Relaxed structures from a DFT study of interstitial Zn at the 90° Shockley partial in Si (Fd-3m)

They can include metastable forms and reference structures, such as a clean host or a free molecule. Learned potentials proposed many of the starting structures, and made any amorphous part.

The defect in the dipole's cell (Si576Zn), relaxed in r2SCAN:
577
Lattice="18.8602 -18.9094 0.0129 21.0645 18.9094 -0.0214 0 0 15.3992" pbc="T T T"
Si 19.645 -16.152 0.016
Si 21.832 -15.349 0.018
Si 15.074 -13 0.012
Si 21.741 -12.992 0.014
Si 17.294 -12.207 0.015
Si 23.926 -12.161 0.013
Si 10.559 -9.854 0.015
Si 17.26 -9.844 0.012
Si 23.901 -9.82 0.01
Si 19.483 -9.062 0.013
Si 19.507 -6.705 0.014
Si 26.129 -6.696 0.003
Si 8.261 -5.885 0.009
Si 15.072 -5.895 0.007
Si 21.731 -5.922 0.012
Si 28.343 -5.928 0.023
Si 21.821 -3.571 0.015
Si 28.391 -3.581 0.033
Si 15.167 -3.53 0.007
Si 3.683 -2.759 0.018
Si 17.438 -2.758 0.008
Si 24.043 -2.792 0.012
Si 17.729 -0.408 0.017
Si 1.088 0.395 0.027
Si 19.964 0.396 0
Si 20.254 2.745 0.011
Si 34.02 2.701 0.004
Si 7.341 2.79 0.002
Si 13.743 2.894 0.019
Si 22.505 3.538 0.011
Si 29.32 3.474 0.044
Si 36.229 3.545 -0.001
Si 15.952 3.603 0.01
Si 16.016 5.939 0.011
Si 22.618 5.897 0.007
Si 29.378 5.88 0.021
Si 18.227 6.707 0.005
Si 24.862 6.676 0.007
Si 31.628 6.662 -0.004
Si 24.894 9.043 0.003
Si 11.645 9.064 -0.009
Si 18.25 9.052 0.005
Si 13.851 9.824 0.025
Si 20.458 9.845 -0.001
Si 27.129 9.827 0.014
Si 20.425 12.201 -0.005
Si 27.105 12.203 0.001
Si 16.028 12.93 -0.012
Si 22.634 12.992 -0.006
Si 22.54 15.351 -0.01
Si 18.114 16.13 -0.014
Si 30.609 -2.849 0.144
Si 3.353 -0.4 0.079
Si 7.631 0.427 0.071
Si 13.83 12.157 0.056
Si 13.346 0.612 0.265
Si 31.183 -0.609 0.644
Si 11.133 0.616 1.257
Si 33.381 -0.615 1.665
Si 11.719 -3.426 1.807
Si 10.578 2.868 1.762
Si 16.328 -16.148 1.938
Si 18.528 -15.347 1.942
Si 18.425 -12.992 1.938
Si 25.026 -12.959 1.924
Si 13.903 -12.254 1.935
Si 20.632 -12.202 1.937
Si 13.896 -9.862 1.929
Si 20.596 -9.847 1.934
Si 27.188 -9.818 1.908
Si 16.134 -9.064 1.94
Si 29.406 -9.093 1.927
Si 9.432 -9.042 1.942
Si 22.804 -9.049 1.937
Si 29.402 -6.773 1.933
Si 16.164 -6.688 1.943
Si 22.827 -6.701 1.935
Si 9.436 -6.638 1.93
Si 18.41 -5.912 1.941
Si 25.042 -5.922 1.929
Si 11.688 -5.825 1.87
Si 25.123 -3.574 1.93
Si 4.836 -3.536 1.948
Si 18.509 -3.548 1.947
Si 33.762 -2.906 1.926
Si 20.756 -2.757 1.939
Si 14.055 -2.703 1.911
Si 20.996 -0.401 1.938
Si 27.558 -0.441 1.868
Si 23.244 0.39 1.909
Si 37.72 0.401 1.912
Si 23.599 2.731 1.931
Si 4.079 2.759 1.933
Si 16.964 2.753 1.94
Si 32.738 3.389 1.92
Si 19.19 3.543 1.938
Si 25.895 3.487 1.925
Si 6.229 3.608 1.905
Si 12.712 3.73 1.924
Si 32.728 5.805 1.916
Si 19.298 5.898 1.932
Si 25.988 5.865 1.92
Si 12.736 6.038 1.932
Si 14.951 6.737 1.936
Si 21.522 6.693 1.93
Si 8.344 6.769 1.863
Si 28.265 9.032 1.94
Si 14.956 9.065 1.946
Si 21.557 9.053 1.927
Si 17.156 9.842 1.93
Si 23.782 9.843 1.926
Si 17.123 12.184 1.928
Si 23.758 12.208 1.923
Si 19.314 12.985 1.921
Si 25.981 13.007 1.926
Si 19.218 15.335 1.913
Si 21.402 16.14 1.914
Si 21.089 18.499 1.924
Si 31.595 -6.006 2.016
Si 27.336 -2.798 1.952
Si 7.059 -2.707 1.956
Si 14.525 -0.374 2.013
Si 4.483 0.413 1.999
Si 16.741 0.399 1.967
Si 30.386 2.65 2.015
Si 28.248 6.637 1.963
Si 31.58 -3.679 2.082
Si 6.795 -0.341 2.107
Si 29.787 0.334 2.276
Si 11.232 -0.343 3.464
Si 34.268 0.338 3.678
Si 9.469 3.685 3.696
Si 26.09 -9.071 3.842
Si 12.777 -9.034 3.846
Si 12.791 -6.635 3.825
Si 10.659 -2.65 3.755
Si 24.281 -0.412 3.832
Si 36.577 -0.419 3.782
Si 1.109 0.403 3.844
Si 26.497 0.37 3.78
Si 33.989 2.704 3.821
Si 13.683 2.782 3.83
Si 36.214 3.53 3.831
Si 9.451 6.009 3.765
Si 24.876 6.679 3.844
Si 24.912 9.056 3.845
Si 20.417 12.19 3.847
Si 27.147 12.252 3.848
Si 22.623 12.982 3.845
Si 22.523 15.339 3.839
Si 18.114 16.143 3.835
Si 19.651 -16.148 3.867
Si 21.836 -15.344 3.869
Si 15.068 -13.012 3.856
Si 21.737 -12.994 3.862
Si 17.291 -12.216 3.86
Si 23.928 -12.196 3.859
Si 10.549 -9.874 3.861
Si 17.264 -9.851 3.859
Si 23.891 -9.853 3.857
Si 19.488 -9.064 3.86
Si 19.519 -6.704 3.86
Si 26.092 -6.744 3.853
Si 28.306 -6.037 3.853
Si 15.052 -5.873 3.866
Si 21.743 -5.909 3.859
Si 8.324 -5.805 3.864
Si 28.325 -3.729 3.86
Si 21.843 -3.554 3.857
Si 34.825 -3.618 3.88
Si 15.122 -3.496 3.874
Si 8.312 -3.39 3.854
Si 3.659 -2.769 3.863
Si 24.07 -2.766 3.853
Si 17.413 -2.747 3.874
Si 3.34 -0.408 3.869
Si 17.701 -0.397 3.936
Si 13.428 0.425 3.905
Si 19.964 0.395 3.895
Si 20.262 2.745 3.864
Si 26.981 2.696 3.877
Si 7.297 2.892 3.856
Si 22.512 3.538 3.856
Si 15.9 3.552 3.861
Si 29.359 5.816 3.909
Si 15.993 5.903 3.861
Si 22.628 5.901 3.852
Si 31.611 6.631 3.851
Si 18.209 6.684 3.855
Si 11.643 6.775 3.853
Si 18.24 9.034 3.852
Si 11.639 9.095 3.859
Si 13.857 9.818 3.876
Si 20.448 9.834 3.852
Si 27.15 9.861 3.856
Si 13.842 12.141 3.906
Si 16.023 12.95 3.861
Si 30.461 -2.864 4.014
Si 29.322 3.415 3.971
Si 7.706 0.602 4.123
Si 29.897 -0.616 4.522
Si 9.908 0.608 5.126
Si 27.689 -0.615 5.521
Si 10.445 2.852 5.629
Si 11.708 -3.437 5.74
Si 33.418 -0.434 5.705
Si 37.705 0.394 5.701
Si 8.358 6.749 5.716
Si 21.11 18.507 5.74
Si 16.303 -16.157 5.782
Si 18.511 -15.358 5.789
Si 18.416 -13 5.789
Si 25.025 -12.945 5.797
Si 13.943 -12.209 5.781
Si 20.625 -12.21 5.789
Si 20.589 -9.854 5.787
Si 13.916 -9.834 5.769
Si 27.195 -9.828 5.762
Si 9.431 -9.051 5.788
Si 16.151 -9.051 5.782
Si 22.796 -9.062 5.782
Si 29.4 -9.062 5.795
Si 16.18 -6.684 5.78
Si 22.816 -6.715 5.785
Si 29.396 -6.74 5.801
Si 9.434 -6.65 5.785
Si 31.601 -5.999 5.838
Si 18.424 -5.909 5.784
Si 25.027 -5.945 5.779
Si 11.681 -5.835 5.764
Si 4.821 -3.553 5.779
Si 18.529 -3.55 5.784
Si 25.087 -3.61 5.783
Si 27.297 -2.897 5.769
Si 20.779 -2.755 5.785
Si 33.705 -2.797 5.777
Si 7.03 -2.711 5.77
Si 14.014 -2.698 5.822
Si 21.057 -0.406 5.798
Si 4.324 0.407 5.819
Si 23.298 0.398 5.784
Si 16.949 2.747 5.791
Si 23.598 2.748 5.785
Si 4.083 2.771 5.781
Si 19.184 3.536 5.785
Si 25.872 3.523 5.784
Si 32.86 3.505 5.78
Si 6.239 3.629 5.8
Si 12.657 3.585 5.757
Si 12.703 5.931 5.764
Si 19.295 5.894 5.78
Si 25.974 5.889 5.779
Si 32.786 5.878 5.772
Si 14.916 6.694 5.785
Si 21.524 6.684 5.778
Si 28.231 6.658 5.806
Si 14.938 9.034 5.797
Si 21.557 9.045 5.775
Si 28.26 9.045 5.785
Si 17.147 9.812 5.777
Si 23.783 9.83 5.772
Si 17.124 12.153 5.771
Si 23.753 12.195 5.767
Si 19.309 12.984 5.769
Si 25.973 12.992 5.77
Si 19.221 15.341 5.762
Si 21.408 16.144 5.764
Si 31.577 -3.676 5.885
Si 6.53 -0.376 5.882
Si 16.575 0.406 5.857
Si 30.637 2.675 5.883
Si 14.256 -0.336 5.953
Si 31.232 0.366 6.161
Si 9.814 -0.374 7.31
Si 26.774 0.331 7.545
Si 10.408 -2.683 7.597
Si 34.522 0.368 7.593
Si 9.465 3.677 7.589
Si 9.442 5.999 7.643
Si 19.647 -16.151 7.714
Si 21.834 -15.349 7.717
Si 15.075 -12.998 7.712
Si 21.742 -12.992 7.713
Si 17.296 -12.204 7.715
Si 23.926 -12.161 7.713
Si 10.551 -9.868 7.715
Si 17.264 -9.839 7.712
Si 23.901 -9.82 7.71
Si 12.787 -9.055 7.697
Si 19.49 -9.054 7.712
Si 26.108 -9.037 7.688
Si 12.815 -6.669 7.675
Si 19.52 -6.693 7.714
Si 26.128 -6.698 7.703
Si 8.26 -5.886 7.709
Si 15.07 -5.899 7.707
Si 21.748 -5.903 7.712
Si 28.34 -5.929 7.724
Si 28.385 -3.583 7.732
Si 34.812 -3.637 7.677
Si 8.186 -3.512 7.698
Si 15.167 -3.532 7.707
Si 21.852 -3.545 7.714
Si 3.684 -2.758 7.718
Si 17.441 -2.759 7.709
Si 24.088 -2.755 7.707
Si 17.736 -0.409 7.719
Si 24.45 -0.412 7.652
Si 36.732 -0.413 7.657
Si 1.093 0.396 7.724
Si 19.977 0.393 7.705
Si 20.259 2.743 7.711
Si 27.025 2.692 7.67
Si 34.019 2.703 7.708
Si 7.341 2.79 7.701
Si 13.74 2.894 7.719
Si 29.334 3.43 7.743
Si 22.511 3.538 7.712
Si 36.229 3.547 7.7
Si 15.949 3.605 7.711
Si 29.364 5.827 7.72
Si 16.015 5.94 7.711
Si 22.62 5.897 7.707
Si 31.612 6.64 7.697
Si 11.646 6.743 7.684
Si 18.227 6.707 7.705
Si 24.864 6.674 7.707
Si 24.895 9.041 7.703
Si 11.643 9.066 7.692
Si 18.25 9.052 7.704
Si 13.85 9.823 7.722
Si 20.458 9.845 7.699
Si 27.131 9.824 7.713
Si 13.829 12.155 7.75
Si 20.426 12.201 7.694
Si 27.105 12.2 7.7
Si 16.023 12.937 7.685
Si 22.634 12.991 7.693
Si 22.542 15.35 7.689
Si 18.109 16.131 7.683
Si 30.6 -2.856 7.848
Si 3.356 -0.399 7.778
Si 7.631 0.427 7.771
Si 13.341 0.613 7.966
Si 31.145 -0.613 8.346
Si 11.13 0.617 8.957
Si 33.347 -0.612 9.352
Si 11.718 -3.426 9.506
Si 10.576 2.868 9.462
Si 16.333 -16.147 9.634
Si 18.532 -15.345 9.639
Si 18.428 -12.989 9.636
Si 25.026 -12.959 9.624
Si 13.901 -12.257 9.636
Si 20.634 -12.198 9.636
Si 13.895 -9.864 9.629
Si 20.601 -9.842 9.634
Si 27.187 -9.818 9.609
Si 16.135 -9.064 9.639
Si 29.404 -9.091 9.628
Si 9.433 -9.043 9.642
Si 22.808 -9.042 9.636
Si 29.399 -6.771 9.636
Si 16.167 -6.688 9.642
Si 22.836 -6.691 9.636
Si 9.436 -6.639 9.629
Si 18.414 -5.909 9.64
Si 25.052 -5.907 9.63
Si 11.687 -5.826 9.569
Si 25.143 -3.555 9.635
Si 4.836 -3.536 9.646
Si 18.518 -3.545 9.644
Si 33.755 -2.902 9.621
Si 20.77 -2.755 9.637
Si 14.054 -2.703 9.609
Si 21.048 -0.404 9.623
Si 27.615 -0.423 9.593
Si 23.326 0.385 9.583
Si 37.727 0.403 9.601
Si 23.623 2.735 9.626
Si 4.079 2.759 9.632
Si 16.964 2.754 9.639
Si 32.737 3.383 9.626
Si 19.191 3.543 9.636
Si 25.916 3.49 9.62
Si 6.229 3.608 9.605
Si 12.71 3.731 9.624
Si 32.725 5.799 9.619
Si 19.298 5.897 9.631
Si 25.992 5.866 9.622
Si 12.735 6.038 9.632
Si 14.95 6.738 9.636
Si 21.524 6.692 9.631
Si 8.343 6.769 9.564
Si 28.269 9.026 9.637
Si 14.955 9.066 9.644
Si 21.558 9.053 9.627
Si 17.156 9.842 9.627
Si 23.782 9.842 9.625
Si 17.123 12.183 9.62
Si 23.758 12.207 9.621
Si 19.313 12.985 9.619
Si 25.981 13.007 9.624
Si 19.218 15.335 9.608
Si 21.403 16.14 9.611
Si 21.094 18.5 9.618
Si 31.597 -6.021 9.713
Si 27.361 -2.78 9.662
Si 7.059 -2.707 9.655
Si 14.523 -0.374 9.71
Si 4.484 0.413 9.699
Si 16.739 0.4 9.662
Si 30.387 2.646 9.73
Si 28.254 6.626 9.66
Si 31.584 -3.699 9.771
Si 6.796 -0.341 9.806
Si 29.821 0.338 10.006
Si 11.231 -0.342 11.164
Si 34.285 0.337 11.353
Si 9.468 3.684 11.397
Si 26.091 -9.066 11.542
Si 12.779 -9.032 11.546
Si 12.793 -6.633 11.524
Si 10.659 -2.65 11.454
Si 24.306 -0.409 11.547
Si 36.589 -0.418 11.469
Si 1.109 0.403 11.541
Si 26.523 0.38 11.492
Si 33.999 2.7 11.519
Si 13.683 2.782 11.529
Si 36.22 3.529 11.529
Si 9.451 6.009 11.466
Si 24.878 6.68 11.545
Si 18.24 9.034 11.549
Si 24.912 9.057 11.545
Si 20.417 12.19 11.545
Si 27.147 12.252 11.544
Si 22.623 12.982 11.544
Si 22.523 15.339 11.537
Si 18.118 16.142 11.53
Si 19.652 -16.148 11.566
Si 21.837 -15.343 11.569
Si 15.07 -13.013 11.555
Si 21.738 -12.992 11.562
Si 17.293 -12.215 11.559
Si 23.929 -12.193 11.558
Si 10.551 -9.87 11.562
Si 17.265 -9.851 11.559
Si 23.893 -9.85 11.557
Si 19.49 -9.062 11.559
Si 19.522 -6.703 11.559
Si 26.094 -6.737 11.556
Si 28.308 -6.027 11.559
Si 15.053 -5.872 11.564
Si 21.746 -5.907 11.56
Si 8.324 -5.805 11.563
Si 28.337 -3.716 11.573
Si 21.849 -3.553 11.559
Si 34.833 -3.627 11.564
Si 15.124 -3.495 11.57
Si 8.311 -3.39 11.553
Si 3.658 -2.769 11.562
Si 24.077 -2.761 11.557
Si 17.416 -2.746 11.568
Si 3.34 -0.408 11.568
Si 17.711 -0.396 11.622
Si 13.427 0.425 11.602
Si 19.979 0.393 11.572
Si 20.268 2.744 11.558
Si 26.988 2.704 11.583
Si 7.296 2.892 11.557
Si 22.521 3.534 11.55
Si 15.9 3.553 11.559
Si 29.365 5.824 11.616
Si 15.993 5.905 11.56
Si 22.631 5.898 11.551
Si 31.614 6.636 11.552
Si 18.209 6.684 11.553
Si 11.643 6.774 11.553
Si 11.639 9.094 11.559
Si 13.858 9.815 11.577
Si 20.448 9.834 11.551
Si 27.15 9.861 11.551
Si 13.845 12.137 11.606
Si 16.027 12.944 11.555
Si 30.487 -2.881 11.707
Si 29.326 3.425 11.679
Si 7.706 0.602 11.823
Si 29.953 -0.633 12.201
Si 9.908 0.608 12.826
Si 27.702 -0.574 13.263
Si 10.446 2.852 13.329
Si 11.709 -3.435 13.439
Si 33.492 -0.468 13.383
Si 37.706 0.392 13.398
Si 8.358 6.749 13.415
Si 21.11 18.507 13.438
Si 16.305 -16.158 13.481
Si 18.513 -15.359 13.489
Si 18.417 -13 13.488
Si 25.025 -12.945 13.497
Si 13.948 -12.206 13.481
Si 20.625 -12.209 13.488
Si 20.589 -9.854 13.487
Si 13.919 -9.83 13.469
Si 27.196 -9.827 13.461
Si 22.798 -9.059 13.481
Si 29.401 -9.063 13.494
Si 9.431 -9.047 13.488
Si 16.153 -9.049 13.481
Si 16.18 -6.683 13.478
Si 22.818 -6.713 13.486
Si 29.399 -6.74 13.502
Si 9.435 -6.646 13.484
Si 31.606 -6.004 13.541
Si 18.422 -5.909 13.482
Si 25.029 -5.935 13.481
Si 11.682 -5.832 13.463
Si 4.821 -3.554 13.478
Si 18.525 -3.551 13.481
Si 25.094 -3.596 13.49
Si 27.307 -2.872 13.481
Si 20.772 -2.757 13.482
Si 33.73 -2.824 13.473
Si 7.029 -2.711 13.47
Si 14.016 -2.696 13.519
Si 21.039 -0.406 13.489
Si 4.322 0.406 13.52
Si 16.581 0.406 13.548
Si 23.269 0.394 13.476
Si 16.951 2.747 13.487
Si 23.593 2.741 13.486
Si 4.082 2.771 13.481
Si 19.187 3.536 13.479
Si 25.863 3.527 13.482
Si 32.875 3.514 13.474
Si 6.238 3.629 13.501
Si 12.658 3.584 13.456
Si 12.704 5.929 13.463
Si 19.296 5.895 13.478
Si 25.977 5.894 13.482
Si 32.793 5.888 13.471
Si 14.917 6.694 13.486
Si 21.524 6.684 13.476
Si 28.232 6.675 13.505
Si 14.939 9.034 13.499
Si 21.557 9.045 13.473
Si 28.258 9.055 13.483
Si 17.148 9.811 13.475
Si 23.782 9.831 13.472
Si 17.126 12.151 13.469
Si 23.753 12.196 13.466
Si 19.31 12.983 13.468
Si 25.973 12.991 13.469
Si 19.222 15.341 13.461
Si 21.409 16.144 13.463
Si 31.593 -3.681 13.587
Si 6.529 -0.376 13.582
Si 14.26 -0.335 13.648
Si 30.644 2.687 13.585
Si 31.323 0.362 13.819
Si 9.815 -0.374 15.01
Zn 29.083 0.83 15.04
Si 10.409 -2.682 15.297
Si 26.585 0.311 15.251
Si 34.535 0.367 15.293
Si 9.465 3.676 15.288
Si 9.443 5.999 15.342
Si 12.792 -9.045 15.396
Si 26.108 -9.037 15.386
Si 12.818 -6.663 15.374
Si 34.822 -3.647 15.383
Si 8.186 -3.511 15.398
Si 24.296 -0.46 15.388
Si 36.741 -0.413 15.359
Si 27.001 2.698 15.372
Si 11.647 6.741 15.383
